Relaxed surfaces of BiAlO3 (R3c)

Miller indices refer to the conventional cell with roughly a = 5.4 Å, c = 13.4 Å. A slab's termination, or an adsorbate's site, needn't be the most stable one. Unless it was free, the lattice is the bulk crystal's, which may come from another functional.

A (10-10) slab (14 Al, 14 Bi and 42 O atoms), relaxed in r2SCAN with the first 26 atoms held:
70
Lattice="5.37 0 0 0 13.3409 0 0 0 24.9554" pbc="T T F"
O 2.48 1.757 11.004
Bi 0 2.254 10.953
Al 0 5.252 10.953
O 2.891 8.427 11.004
Bi 0 8.924 10.953
Al 0 11.922 10.953
O 3.969 3.98 11.525
O 1.401 10.651 11.525
O 1.196 3.98 11.881
O 4.174 10.651 11.881
Bi 2.685 0.03 12.503
Al 2.685 3.028 12.503
Bi 2.685 6.701 12.503
Al 2.685 9.699 12.503
O 5.165 6.204 12.554
O 0.206 12.874 12.554
O 4.086 1.757 13.075
O 1.284 8.427 13.075
O 1.489 1.757 13.431
O 3.881 8.427 13.431
Al 0 0.805 14.053
O 2.891 3.98 14.104
Bi 0 4.477 14.053
Al 0 7.475 14.053
O 2.48 10.651 14.104
Bi 0 11.148 14.053
O 5.179 4.269 7.025
O 0.191 10.94 7.025
Bi 5.363 6.285 7.584
Bi 0.007 12.955 7.584
O 2.132 6.216 7.987
O 3.238 12.887 7.987
Al 0.139 2.958 8.111
Al 5.231 9.628 8.111
O 1.535 1.922 8.269
O 3.835 8.592 8.269
O 4.246 1.926 8.783
O 1.124 8.597 8.783
Al 2.758 0.989 9.215
Al 2.612 7.66 9.215
Bi 2.65 4.561 9.384
Bi 2.72 11.231 9.384
O 0.375 3.999 9.562
O 4.995 10.67 9.562
O 4.31 6.19 9.654
O 1.06 12.861 9.654
O 1.619 6.18 10.442
O 3.751 12.85 10.442
O 1.416 6.176 14.543
O 3.954 12.847 14.543
O 4.222 6.214 15.012
O 1.148 12.885 15.012
Bi 2.609 2.354 15.556
Bi 2.761 9.024 15.556
O 5.126 1.77 15.666
Al 2.691 5.413 15.74
O 0.244 8.44 15.666
Al 2.679 12.084 15.74
O 1.219 4.049 16.255
O 4.151 10.719 16.255
O 3.777 4.053 16.543
O 1.594 10.724 16.543
Al 5.219 3.162 16.922
Al 0.151 9.832 16.922
O 2.299 6.644 17.031
O 3.071 13.314 17.031
Bi 5.115 0.199 17.361
Bi 0.255 6.869 17.361
O 5.222 2.078 18.255
O 0.148 8.748 18.255
